Relaxed structures from a DFT study of a neutral Mg atom on Ga's site in clean GaN(10-10)

They can include metastable forms and reference structures, such as a clean host or a free molecule. Learned potentials proposed many of the starting structures, and made any amorphous part.

A slab (Ga79H16MgN80, net moment 1 μB), relaxed in r2SCAN+rVV10 with the first 48 atoms held:
176
Lattice="12.7076 0 0 0 10.3482 0 0 0 25" pbc="T T F"
H 0 4.658 6
H 3.177 4.658 6
H 6.354 4.658 6
H 9.531 4.658 6
H 0 9.832 6
H 3.177 9.832 6
H 6.354 9.832 6
H 9.531 9.832 6
H 0 2.281 6.529
H 3.177 2.281 6.529
H 6.354 2.281 6.529
H 9.531 2.281 6.529
H 0 7.455 6.529
H 3.177 7.455 6.529
H 6.354 7.455 6.529
H 9.531 7.455 6.529
Ga 0 0 7.483
Ga 3.177 0 7.483
Ga 6.354 0 7.483
Ga 9.531 0 7.483
N 0 1.949 7.483
N 3.177 1.949 7.483
N 6.354 1.949 7.483
N 9.531 1.949 7.483
Ga 0 5.174 7.483
Ga 3.177 5.174 7.483
Ga 6.354 5.174 7.483
Ga 9.531 5.174 7.483
N 0 7.123 7.483
N 3.177 7.123 7.483
N 6.354 7.123 7.483
N 9.531 7.123 7.483
Ga 1.589 2.587 8.4
Ga 4.765 2.587 8.4
Ga 7.942 2.587 8.4
Ga 11.119 2.587 8.4
N 1.589 4.536 8.4
N 4.765 4.536 8.4
N 7.942 4.536 8.4
N 11.119 4.536 8.4
Ga 1.589 7.761 8.4
Ga 4.765 7.761 8.4
Ga 7.942 7.761 8.4
Ga 11.119 7.761 8.4
N 1.589 9.71 8.4
N 4.765 9.71 8.4
N 7.942 9.71 8.4
N 11.119 9.71 8.4
N 1.589 1.931 10.217
N 4.765 1.931 10.217
N 7.942 1.931 10.217
N 11.119 1.931 10.217
Ga 1.589 5.148 10.23
Ga 4.765 5.148 10.23
Ga 7.942 5.148 10.23
Ga 11.119 5.147 10.231
N 1.588 7.105 10.217
N 4.765 7.105 10.217
N 7.942 7.105 10.217
N 11.119 7.105 10.218
Ga 1.588 10.322 10.229
Ga 4.765 10.322 10.229
Ga 7.942 10.322 10.229
Ga 11.119 10.322 10.229
Ga 0.001 2.571 11.145
Ga 3.178 2.571 11.146
Ga 6.353 2.57 11.146
Ga 9.53 2.571 11.145
Ga 0 7.745 11.145
Ga 3.177 7.746 11.145
Ga 6.354 7.746 11.145
Ga 9.531 7.745 11.145
N 0.001 4.519 11.159
N 3.177 4.518 11.158
N 6.354 4.518 11.158
N 9.53 4.519 11.159
N 0 9.692 11.156
N 3.177 9.692 11.156
N 6.354 9.692 11.156
N 9.531 9.692 11.156
N 0.001 1.93 12.977
N 3.179 1.93 12.979
N 6.352 1.93 12.979
N 9.53 1.93 12.977
Ga 0.001 5.152 12.992
Ga 3.177 5.152 12.989
Ga 6.354 5.152 12.99
Ga 9.53 5.152 12.992
N 0 7.103 12.979
N 3.177 7.103 12.979
N 6.354 7.103 12.979
N 9.53 7.103 12.979
Ga 0 10.327 12.988
Ga 3.177 10.327 12.989
Ga 6.354 10.327 12.989
Ga 9.531 10.327 12.988
Ga 1.591 2.571 13.893
Ga 4.765 2.568 13.9
Ga 7.94 2.571 13.893
Ga 11.119 2.572 13.887
N 1.591 4.519 13.909
N 4.765 4.516 13.906
N 7.939 4.519 13.909
N 11.119 4.519 13.908
Ga 1.589 7.747 13.89
Ga 4.765 7.748 13.888
Ga 7.942 7.747 13.89
Ga 11.119 7.747 13.889
N 1.587 9.692 13.903
N 4.765 9.693 13.903
N 7.943 9.692 13.903
N 11.119 9.693 13.905
N 1.593 1.933 15.728
N 4.765 1.927 15.739
N 7.938 1.933 15.728
N 11.119 1.927 15.726
Ga 4.765 5.142 15.747
N 1.588 7.096 15.734
N 4.765 7.097 15.731
N 7.943 7.096 15.734
N 11.119 7.101 15.732
Ga 1.586 10.327 15.749
Ga 7.945 10.327 15.749
Ga 1.586 5.139 15.757
Ga 7.945 5.139 15.757
Ga 11.119 5.143 15.758
Ga 4.765 10.322 15.752
Ga 11.119 10.32 15.755
Ga 0.001 2.582 16.604
Ga 9.53 2.582 16.603
Ga 0 7.766 16.605
Ga 3.177 7.762 16.6
Ga 6.354 7.762 16.6
Ga 9.531 7.766 16.605
N 3.174 9.691 16.645
N 6.356 9.691 16.645
Ga 3.187 2.569 16.654
Ga 6.344 2.569 16.654
N 0 4.522 16.664
N 3.187 4.522 16.667
N 6.344 4.522 16.667
N 9.531 4.522 16.664
N 0.001 9.702 16.66
N 9.53 9.702 16.66
N 3.112 1.9 18.483
N 6.418 1.9 18.483
N 9.55 1.914 18.5
N 12.688 1.914 18.5
N 3.187 7.098 18.513
N 6.344 7.098 18.513
N 9.533 7.084 18.498
N 12.706 7.084 18.498
Ga 3.146 5.148 18.553
Ga 6.385 5.148 18.553
Ga 9.535 5.143 18.593
Ga 12.703 5.143 18.593
Ga 3.14 10.333 18.555
Ga 6.39 10.333 18.555
Ga 9.534 10.318 18.593
Ga 12.705 10.318 18.593
Ga 1.575 2.731 19.114
Ga 7.956 2.731 19.114
Ga 11.119 2.739 19.138
Ga 1.583 7.903 19.136
Ga 7.948 7.903 19.136
Ga 11.119 7.905 19.135
Ga 4.765 7.966 19.124
N 4.765 4.465 19.295
Mg 4.765 2.448 19.445
N 1.586 4.53 19.4
N 7.944 4.53 19.4
N 11.119 4.53 19.404
N 1.582 9.689 19.399
N 7.949 9.689 19.399
N 11.119 9.694 19.394
N 4.765 9.765 19.374

A slab (Ga79H16MgN80, net moment 1 μB), relaxed in r2SCAN+rVV10 with the first 48 atoms held:
176
Lattice="12.7076 0 0 0 10.3482 0 0 0 25" pbc="T T F"
H 0 4.658 6
H 3.177 4.658 6
H 6.354 4.658 6
H 9.531 4.658 6
H 0 9.832 6
H 3.177 9.832 6
H 6.354 9.832 6
H 9.531 9.832 6
H 0 2.281 6.529
H 3.177 2.281 6.529
H 6.354 2.281 6.529
H 9.531 2.281 6.529
H 0 7.455 6.529
H 3.177 7.455 6.529
H 6.354 7.455 6.529
H 9.531 7.455 6.529
Ga 0 0 7.483
Ga 3.177 0 7.483
Ga 6.354 0 7.483
Ga 9.531 0 7.483
N 0 1.949 7.483
N 3.177 1.949 7.483
N 6.354 1.949 7.483
N 9.531 1.949 7.483
Ga 0 5.174 7.483
Ga 3.177 5.174 7.483
Ga 6.354 5.174 7.483
Ga 9.531 5.174 7.483
N 0 7.123 7.483
N 3.177 7.123 7.483
N 6.354 7.123 7.483
N 9.531 7.123 7.483
Ga 1.589 2.587 8.4
Ga 4.765 2.587 8.4
Ga 7.942 2.587 8.4
Ga 11.119 2.587 8.4
N 1.589 4.536 8.4
N 4.765 4.536 8.4
N 7.942 4.536 8.4
N 11.119 4.536 8.4
Ga 1.589 7.761 8.4
Ga 4.765 7.761 8.4
Ga 7.942 7.761 8.4
Ga 11.119 7.761 8.4
N 1.589 9.71 8.4
N 4.765 9.71 8.4
N 7.942 9.71 8.4
N 11.119 9.71 8.4
N 1.588 1.931 10.217
N 4.764 1.931 10.218
N 7.943 1.931 10.218
N 11.12 1.931 10.218
Ga 1.588 5.147 10.23
Ga 4.764 5.148 10.229
Ga 7.943 5.148 10.229
Ga 11.12 5.148 10.229
N 1.588 7.105 10.217
N 4.764 7.105 10.217
N 7.943 7.105 10.217
N 11.12 7.105 10.216
Ga 1.588 10.322 10.231
Ga 4.764 10.322 10.23
Ga 7.943 10.322 10.229
Ga 11.121 10.322 10.231
Ga 0.001 2.571 11.148
Ga 3.175 2.571 11.147
Ga 6.353 2.572 11.144
Ga 9.532 2.571 11.145
Ga 0 7.746 11.146
Ga 3.176 7.745 11.146
Ga 6.353 7.746 11.143
Ga 9.532 7.746 11.143
N 0 4.518 11.157
N 3.176 4.518 11.157
N 6.354 4.519 11.155
N 9.531 4.518 11.155
N 0.001 9.693 11.162
N 3.176 9.693 11.159
N 6.354 9.693 11.154
N 9.532 9.693 11.159
N 0.001 1.929 12.982
N 3.175 1.929 12.98
N 6.353 1.931 12.978
N 9.532 1.929 12.981
Ga 0 5.151 12.989
Ga 3.174 5.152 12.99
Ga 6.352 5.152 12.986
Ga 9.534 5.152 12.987
N 0 7.103 12.977
N 3.174 7.104 12.979
N 6.353 7.104 12.976
N 9.533 7.103 12.975
Ga 0.002 10.327 12.998
Ga 3.174 10.325 12.994
Ga 6.353 10.329 12.985
Ga 9.536 10.327 12.991
Ga 1.588 2.569 13.9
Ga 4.762 2.572 13.891
Ga 7.942 2.573 13.886
Ga 11.122 2.572 13.895
N 1.587 4.516 13.904
N 4.765 4.519 13.9
N 7.943 4.519 13.899
N 11.119 4.518 13.905
Ga 1.586 7.749 13.893
Ga 4.763 7.748 13.887
Ga 7.944 7.746 13.88
Ga 11.121 7.747 13.89
N 1.589 9.695 13.918
N 4.77 9.694 13.9
N 7.941 9.692 13.901
N 11.12 9.693 13.913
N 1.591 1.925 15.741
N 4.759 1.93 15.733
N 7.941 1.927 15.732
N 11.12 1.925 15.737
Ga 4.761 5.145 15.748
Ga 7.946 5.143 15.745
N 1.579 7.098 15.73
N 4.765 7.099 15.73
N 7.946 7.101 15.722
N 11.12 7.101 15.729
Ga 7.949 10.322 15.742
Ga 1.581 5.144 15.753
Ga 11.123 5.143 15.755
Ga 1.597 10.314 15.783
Ga 4.743 10.321 15.751
Ga 11.13 10.317 15.768
Ga 0.002 2.577 16.623
Ga 3.173 2.596 16.629
Ga 6.348 2.588 16.598
Ga 9.532 2.59 16.606
N 6.355 4.522 16.645
Ga -0.001 7.768 16.615
Ga 3.166 7.767 16.597
Ga 6.357 7.757 16.581
Ga 9.535 7.76 16.601
N 6.349 9.699 16.65
N 3.174 4.539 16.651
N 9.529 4.526 16.654
N 12.706 4.516 16.66
N 0.002 9.704 16.689
N 3.194 9.677 16.659
N 9.525 9.698 16.657
N 0.002 1.908 18.524
N 6.342 1.922 18.509
N 9.526 1.91 18.499
N 3.173 2.007 18.515
N 3.151 7.094 18.503
N 6.384 7.071 18.476
N 9.529 7.083 18.495
N 12.69 7.079 18.486
Ga 6.405 10.331 18.53
Ga 3.158 5.142 18.576
Ga 6.372 5.129 18.562
Ga 9.532 5.137 18.582
Ga 12.695 5.147 18.585
Ga 9.526 10.318 18.58
Mg 3.079 0.017 18.663
Ga 12.698 10.299 18.663
Ga 7.943 2.731 19.136
Ga 11.119 2.727 19.142
Ga 4.754 2.785 19.133
Ga 4.774 7.78 19.109
Ga 7.955 7.908 19.127
Ga 11.119 7.903 19.138
Ga 1.581 2.768 19.155
Ga 1.553 7.914 19.183
N 4.833 9.622 19.337
N 7.945 4.521 19.388
N 11.111 4.518 19.389
N 1.572 4.564 19.409
N 4.774 4.583 19.387
N 7.939 9.7 19.403
N 11.076 9.69 19.407
N 1.489 9.658 19.565

A slab (Ga79H16MgN80, net moment 1 μB), relaxed in r2SCAN+rVV10 with the first 48 atoms held:
176
Lattice="12.7076 0 0 0 10.3482 0 0 0 25" pbc="T T F"
H 0 4.658 6
H 3.177 4.658 6
H 6.354 4.658 6
H 9.531 4.658 6
H 0 9.832 6
H 3.177 9.832 6
H 6.354 9.832 6
H 9.531 9.832 6
H 0 2.281 6.529
H 3.177 2.281 6.529
H 6.354 2.281 6.529
H 9.531 2.281 6.529
H 0 7.455 6.529
H 3.177 7.455 6.529
H 6.354 7.455 6.529
H 9.531 7.455 6.529
Ga 0 0 7.483
Ga 3.177 0 7.483
Ga 6.354 0 7.483
Ga 9.531 0 7.483
N 0 1.949 7.483
N 3.177 1.949 7.483
N 6.354 1.949 7.483
N 9.531 1.949 7.483
Ga 0 5.174 7.483
Ga 3.177 5.174 7.483
Ga 6.354 5.174 7.483
Ga 9.531 5.174 7.483
N 0 7.123 7.483
N 3.177 7.123 7.483
N 6.354 7.123 7.483
N 9.531 7.123 7.483
Ga 1.589 2.587 8.4
Ga 4.765 2.587 8.4
Ga 7.942 2.587 8.4
Ga 11.119 2.587 8.4
N 1.589 4.536 8.4
N 4.765 4.536 8.4
N 7.942 4.536 8.4
N 11.119 4.536 8.4
Ga 1.589 7.761 8.4
Ga 4.765 7.761 8.4
Ga 7.942 7.761 8.4
Ga 11.119 7.761 8.4
N 1.589 9.71 8.4
N 4.765 9.71 8.4
N 7.942 9.71 8.4
N 11.119 9.71 8.4
N 1.589 1.931 10.215
N 4.765 1.931 10.216
N 7.944 1.931 10.213
N 11.117 1.931 10.213
Ga 1.59 5.148 10.231
Ga 4.764 5.148 10.231
Ga 7.942 5.149 10.231
Ga 11.12 5.149 10.231
N 1.589 7.104 10.217
N 4.765 7.104 10.217
N 7.943 7.105 10.217
N 11.119 7.105 10.217
Ga 1.589 10.322 10.23
Ga 4.765 10.322 10.23
Ga 7.942 10.322 10.23
Ga 11.12 10.322 10.23
Ga -0.001 2.57 11.141
Ga 6.355 2.57 11.141
Ga 9.531 2.569 11.143
Ga 0.001 7.745 11.145
Ga 3.177 7.745 11.147
Ga 6.353 7.745 11.145
Ga 9.531 7.746 11.144
Ga 3.177 2.567 11.151
N 0.001 4.519 11.159
N 3.177 4.517 11.161
N 6.353 4.519 11.159
N 9.531 4.518 11.158
N -0.001 9.691 11.157
N 3.177 9.692 11.158
N 6.354 9.691 11.157
N 9.531 9.693 11.157
N 3.177 1.93 12.981
N 6.361 1.931 12.964
N 9.531 1.93 12.976
N 12.7 1.931 12.964
Ga 3.177 5.147 12.996
Ga 0.002 5.151 12.994
Ga 6.352 5.151 12.994
Ga 9.531 5.153 12.989
N 3.177 7.098 12.98
N 6.356 7.101 12.979
N 9.531 7.104 12.979
N 12.706 7.101 12.979
Ga 0.003 10.33 12.99
Ga 3.177 10.328 12.993
Ga 6.351 10.33 12.99
Ga 9.531 10.328 12.99
Ga 1.581 2.558 13.906
Ga 4.773 2.558 13.906
Ga 7.941 2.567 13.888
Ga 11.121 2.567 13.888
N 1.59 4.517 13.916
N 4.765 4.517 13.915
N 7.942 4.517 13.908
N 11.119 4.517 13.908
Ga 1.588 7.748 13.888
Ga 4.766 7.748 13.888
Ga 11.12 7.75 13.887
Ga 7.942 7.75 13.887
N 1.588 9.686 13.902
N 4.766 9.686 13.902
N 7.942 9.695 13.907
N 11.12 9.695 13.907
N 1.516 1.9 15.7
N 4.837 1.9 15.701
N 7.96 1.929 15.733
N 11.102 1.929 15.733
N 1.583 7.114 15.734
N 4.771 7.114 15.734
N 7.946 7.101 15.731
N 11.116 7.101 15.731
Ga 7.949 5.149 15.75
Ga 11.113 5.148 15.751
Ga 1.592 5.152 15.765
Ga 4.761 5.153 15.764
Ga 1.576 10.331 15.752
Ga 4.777 10.331 15.752
Ga 7.944 10.323 15.756
Ga 11.118 10.323 15.756
Mg 3.176 2.526 16.638
Ga 6.356 2.574 16.589
Ga 9.531 2.592 16.606
Ga 12.706 2.575 16.59
Ga 3.177 7.781 16.601
Ga 6.359 7.77 16.601
Ga 9.531 7.766 16.605
Ga 12.703 7.769 16.602
N 6.359 4.524 16.657
N 9.531 4.53 16.666
N 12.702 4.524 16.658
N 3.177 4.579 16.669
N 3.177 9.719 16.674
N 6.363 9.696 16.668
N 9.531 9.699 16.663
N 12.698 9.695 16.668
N 6.361 1.909 18.511
N 9.531 1.91 18.506
N 12.7 1.91 18.511
Ga 3.173 5.169 18.543
N 3.177 7.102 18.515
N 6.362 7.083 18.502
N 9.531 7.084 18.505
N 12.699 7.082 18.502
Ga 6.387 5.148 18.557
Ga 9.531 5.142 18.588
Ga 12.676 5.146 18.56
Ga 3.176 10.3 18.627
Ga 6.358 10.308 18.587
Ga 9.531 10.313 18.587
Ga 12.703 10.309 18.588
N 3.176 1.875 18.675
Ga 7.946 2.726 19.136
Ga 11.116 2.726 19.137
Ga 1.577 7.903 19.136
Ga 4.776 7.904 19.135
Ga 7.946 7.91 19.14
Ga 11.115 7.909 19.14
Ga 1.587 2.691 19.154
Ga 4.766 2.687 19.152
N 1.581 4.516 19.318
N 4.771 4.514 19.309
N 7.945 4.52 19.4
N 11.116 4.52 19.4
N 1.574 9.686 19.406
N 4.779 9.686 19.406
N 7.946 9.698 19.399
N 11.115 9.698 19.399

A slab (Ga79H16MgN80, net moment 1 μB), relaxed in r2SCAN+rVV10 with the first 48 atoms held:
176
Lattice="12.7076 0 0 0 10.3482 0 0 0 25" pbc="T T F"
H 0 4.658 6
H 3.177 4.658 6
H 6.354 4.658 6
H 9.531 4.658 6
H 0 9.832 6
H 3.177 9.832 6
H 6.354 9.832 6
H 9.531 9.832 6
H 0 2.281 6.529
H 3.177 2.281 6.529
H 6.354 2.281 6.529
H 9.531 2.281 6.529
H 0 7.455 6.529
H 3.177 7.455 6.529
H 6.354 7.455 6.529
H 9.531 7.455 6.529
Ga 0 0 7.483
Ga 3.177 0 7.483
Ga 6.354 0 7.483
Ga 9.531 0 7.483
N 0 1.949 7.483
N 3.177 1.949 7.483
N 6.354 1.949 7.483
N 9.531 1.949 7.483
Ga 0 5.174 7.483
Ga 3.177 5.174 7.483
Ga 6.354 5.174 7.483
Ga 9.531 5.174 7.483
N 0 7.123 7.483
N 3.177 7.123 7.483
N 6.354 7.123 7.483
N 9.531 7.123 7.483
Ga 1.589 2.587 8.4
Ga 4.765 2.587 8.4
Ga 7.942 2.587 8.4
Ga 11.119 2.587 8.4
N 1.589 4.536 8.4
N 4.765 4.536 8.4
N 7.942 4.536 8.4
N 11.119 4.536 8.4
Ga 1.589 7.761 8.4
Ga 4.765 7.761 8.4
Ga 7.942 7.761 8.4
Ga 11.119 7.761 8.4
N 1.589 9.71 8.4
N 4.765 9.71 8.4
N 7.942 9.71 8.4
N 11.119 9.71 8.4
N 1.588 1.932 10.218
N 4.765 1.929 10.217
N 7.943 1.933 10.218
N 11.119 1.931 10.219
Ga 1.59 5.147 10.229
Ga 4.764 5.148 10.23
Ga 7.94 5.147 10.229
Ga 11.119 5.148 10.23
N 1.588 7.104 10.216
N 4.764 7.105 10.218
N 7.943 7.104 10.217
N 11.119 7.105 10.218
Ga 1.589 10.323 10.229
Ga 4.765 10.319 10.232
Ga 7.944 10.324 10.227
Ga 11.12 10.322 10.231
Ga 0.001 2.571 11.145
Ga 6.351 2.57 11.147
Ga 9.53 2.572 11.144
Ga 0.002 7.746 11.143
Ga 3.175 7.748 11.147
Ga 6.353 7.748 11.144
Ga 9.529 7.745 11.143
N 6.364 9.693 11.146
Ga 3.178 2.568 11.15
N 0 4.519 11.158
N 3.176 4.516 11.157
N 6.353 4.517 11.156
N 9.53 4.519 11.158
N 0.001 9.693 11.159
N 3.171 9.694 11.153
N 9.531 9.693 11.16
N 0 1.93 12.981
N 3.177 1.93 12.983
N 6.35 1.932 12.98
N 9.529 1.931 12.982
Ga 0.003 5.152 12.989
Ga 3.173 5.152 12.989
Ga 6.349 5.152 12.988
Ga 9.528 5.153 12.988
N 0 7.104 12.978
N 3.168 7.098 12.978
N 6.357 7.098 12.977
N 9.529 7.106 12.981
Ga 0.01 10.327 12.99
Ga 3.193 10.32 12.998
Ga 6.338 10.323 12.984
Ga 9.53 10.328 12.989
Ga 1.592 2.567 13.895
Ga 4.763 2.577 13.91
Ga 7.935 2.571 13.887
Ga 11.12 2.576 13.885
N 1.586 4.515 13.911
N 4.762 4.533 13.905
N 7.941 4.517 13.906
N 11.118 4.522 13.905
Ga 7.936 7.749 13.883
Ga 11.122 7.748 13.882
Ga 1.589 7.751 13.892
Ga 4.761 7.757 13.877
N 1.59 9.697 13.919
N 4.775 9.667 13.855
N 7.94 9.697 13.914
N 11.122 9.694 13.903
N 1.584 1.93 15.743
N 7.936 1.934 15.741
N 11.117 1.934 15.733
N 4.763 2 15.747
Ga 7.939 5.146 15.748
Ga 11.122 5.146 15.749
N 1.577 7.097 15.733
N 4.753 7.115 15.74
N 7.943 7.099 15.731
N 11.121 7.102 15.729
Ga 11.138 10.328 15.74
Ga 1.583 5.147 15.756
Ga 4.752 5.148 15.756
Ga 1.593 10.315 15.781
Mg 4.749 10.317 15.782
Ga 7.953 10.329 15.753
Ga -0.001 2.592 16.61
Ga 3.179 2.599 16.611
Ga 6.335 2.612 16.6
Ga 9.527 2.599 16.595
Ga 6.348 7.738 16.608
Ga 0 7.77 16.606
Ga 3.153 7.777 16.621
Ga 9.535 7.763 16.58
N 9.55 9.703 16.644
N 3.163 4.544 16.677
N 9.53 4.531 16.656
N 12.7 4.528 16.666
N 6.355 4.552 16.669
N 3.101 9.673 16.744
N 12.691 9.704 16.68
N 6.472 9.656 16.772
N 3.157 1.91 18.524
N 6.335 1.933 18.527
N 9.519 1.921 18.504
N 12.693 1.911 18.512
N 3.153 7.086 18.532
N 6.317 7.075 18.519
N 9.531 7.086 18.493
N 12.697 7.091 18.508
Ga 9.561 10.336 18.519
Ga 6.264 0.013 18.605
Ga 3.157 5.146 18.598
Ga 6.33 5.13 18.589
Ga 9.529 5.135 18.573
Ga 12.7 5.144 18.589
Ga 3.123 10.308 18.607
Ga 12.695 10.315 18.605
Ga 1.573 2.735 19.149
Ga 11.113 2.74 19.141
Ga 7.931 2.752 19.13
Ga 7.924 7.838 19.078
Ga 4.732 7.912 19.148
Ga 11.116 7.909 19.135
Ga 4.733 2.742 19.153
Ga 1.571 7.917 19.163
N 7.924 9.679 19.26
N 1.57 4.525 19.405
N 4.747 4.53 19.407
N 7.935 4.541 19.388
N 11.108 4.53 19.394
N 4.728 9.702 19.438
N 11.087 9.701 19.409
N 1.546 9.703 19.469

A slab (Ga79H16MgN80, net moment 1 μB), relaxed in r2SCAN+rVV10 with the first 48 atoms held:
176
Lattice="12.7076 0 0 0 10.3482 0 0 0 25" pbc="T T F"
H 0 4.658 6
H 3.177 4.658 6
H 6.354 4.658 6
H 9.531 4.658 6
H 0 9.832 6
H 3.177 9.832 6
H 6.354 9.832 6
H 9.531 9.832 6
H 0 2.281 6.529
H 3.177 2.281 6.529
H 6.354 2.281 6.529
H 9.531 2.281 6.529
H 0 7.455 6.529
H 3.177 7.455 6.529
H 6.354 7.455 6.529
H 9.531 7.455 6.529
Ga 0 0 7.483
Ga 3.177 0 7.483
Ga 6.354 0 7.483
Ga 9.531 0 7.483
N 0 1.949 7.483
N 3.177 1.949 7.483
N 6.354 1.949 7.483
N 9.531 1.949 7.483
Ga 0 5.174 7.483
Ga 3.177 5.174 7.483
Ga 6.354 5.174 7.483
Ga 9.531 5.174 7.483
N 0 7.123 7.483
N 3.177 7.123 7.483
N 6.354 7.123 7.483
N 9.531 7.123 7.483
Ga 1.589 2.587 8.4
Ga 4.765 2.587 8.4
Ga 7.942 2.587 8.4
Ga 11.119 2.587 8.4
N 1.589 4.536 8.4
N 4.765 4.536 8.4
N 7.942 4.536 8.4
N 11.119 4.536 8.4
Ga 1.589 7.761 8.4
Ga 4.765 7.761 8.4
Ga 7.942 7.761 8.4
Ga 11.119 7.761 8.4
N 1.589 9.71 8.4
N 4.765 9.71 8.4
N 7.942 9.71 8.4
N 11.119 9.71 8.4
N 1.587 1.933 10.216
N 4.765 1.933 10.215
N 7.943 1.93 10.217
N 11.117 1.931 10.217
Ga 1.586 5.148 10.232
Ga 4.766 5.148 10.232
Ga 7.94 5.147 10.231
Ga 11.12 5.148 10.231
N 1.58 7.099 10.213
N 4.773 7.098 10.213
N 7.943 7.105 10.216
N 11.117 7.105 10.216
Ga 1.596 10.322 10.239
Ga 4.756 10.322 10.238
Ga 7.94 10.323 10.233
Ga 11.121 10.323 10.234
Ga 0.002 2.566 11.148
Ga 6.35 2.566 11.147
Ga 9.53 2.572 11.145
Ga 0.001 7.746 11.146
Ga 3.177 7.746 11.137
Ga 6.352 7.745 11.146
Ga 9.53 7.744 11.145
N 3.178 9.659 11.077
Ga 3.176 2.578 11.161
N 3.176 4.533 11.151
N 6.355 4.513 11.158
N 9.53 4.519 11.158
N 12.705 4.514 11.158
N 6.356 9.694 11.162
N 9.53 9.692 11.158
N 12.704 9.694 11.162
N 6.355 1.929 12.984
N 9.528 1.932 12.98
N 12.702 1.929 12.984
N 3.175 2.002 12.981
Ga 3.174 5.152 12.993
Ga 6.354 5.151 12.99
Ga 9.529 5.152 12.99
Ga 12.704 5.151 12.99
N 3.175 7.109 12.983
N 6.36 7.096 12.976
N 9.529 7.102 12.98
N 12.697 7.096 12.976
Ga -0.001 10.321 13.01
Mg 3.173 10.316 13.007
Ga 6.352 10.322 13.009
Ga 9.529 10.33 12.99
Ga 1.598 2.577 13.882
Ga 4.751 2.577 13.881
Ga 7.938 2.572 13.888
Ga 11.119 2.572 13.889
N 1.578 4.531 13.914
N 4.771 4.532 13.914
N 7.943 4.518 13.91
N 11.114 4.517 13.91
Ga 4.774 7.75 13.895
Ga 7.94 7.748 13.886
Ga 11.118 7.749 13.886
Ga 1.575 7.753 13.896
N 7.957 9.693 13.914
N 11.1 9.693 13.914
N 1.51 9.66 13.96
N 4.844 9.659 13.96
N 1.581 1.927 15.74
N 4.764 1.928 15.74
N 7.94 1.926 15.738
N 11.114 1.926 15.738
N 1.583 7.093 15.747
N 4.762 7.094 15.746
N 7.938 7.102 15.735
N 11.116 7.102 15.735
Ga 1.583 5.143 15.757
Ga 4.762 5.142 15.757
Ga 7.938 5.144 15.753
Ga 11.117 5.144 15.754
Ga 1.572 10.315 15.755
Ga 4.768 10.318 15.755
Ga 7.939 10.32 15.757
Ga 11.116 10.319 15.757
Ga 3.172 2.584 16.603
Ga 6.349 2.589 16.605
Ga 9.527 2.591 16.606
Ga 12.704 2.588 16.607
Ga 3.172 7.76 16.603
Ga 6.348 7.76 16.605
Ga 9.528 7.759 16.603
Ga 12.705 7.763 16.608
N 3.173 4.52 16.664
N 6.353 4.525 16.666
N 9.527 4.527 16.663
N 12.7 4.524 16.667
N 3.173 9.7 16.668
N 6.36 9.7 16.684
N 9.527 9.698 16.669
N 12.692 9.7 16.689
N 3.172 1.91 18.511
N 6.35 1.913 18.513
N 9.526 1.911 18.51
N 12.701 1.91 18.514
N 3.171 7.082 18.508
N 6.35 7.082 18.508
N 9.527 7.083 18.505
N 12.701 7.082 18.51
Ga 3.171 5.135 18.583
Ga 6.35 5.135 18.586
Ga 9.527 5.136 18.585
Ga 12.702 5.136 18.587
Ga 3.167 10.316 18.586
Ga 6.347 10.321 18.596
Ga 9.529 10.318 18.586
Ga 12.699 10.316 18.598
Ga 1.583 2.732 19.14
Ga 4.759 2.734 19.138
Ga 7.939 2.735 19.14
Ga 11.115 2.733 19.143
Ga 1.583 7.896 19.137
Ga 4.759 7.893 19.133
Ga 7.939 7.892 19.134
Ga 11.115 7.897 19.139
N 1.584 4.523 19.394
N 4.761 4.524 19.393
N 7.939 4.525 19.395
N 11.113 4.524 19.396
N 1.583 9.69 19.392
N 4.758 9.689 19.383
N 7.939 9.69 19.384
N 11.11 9.691 19.399
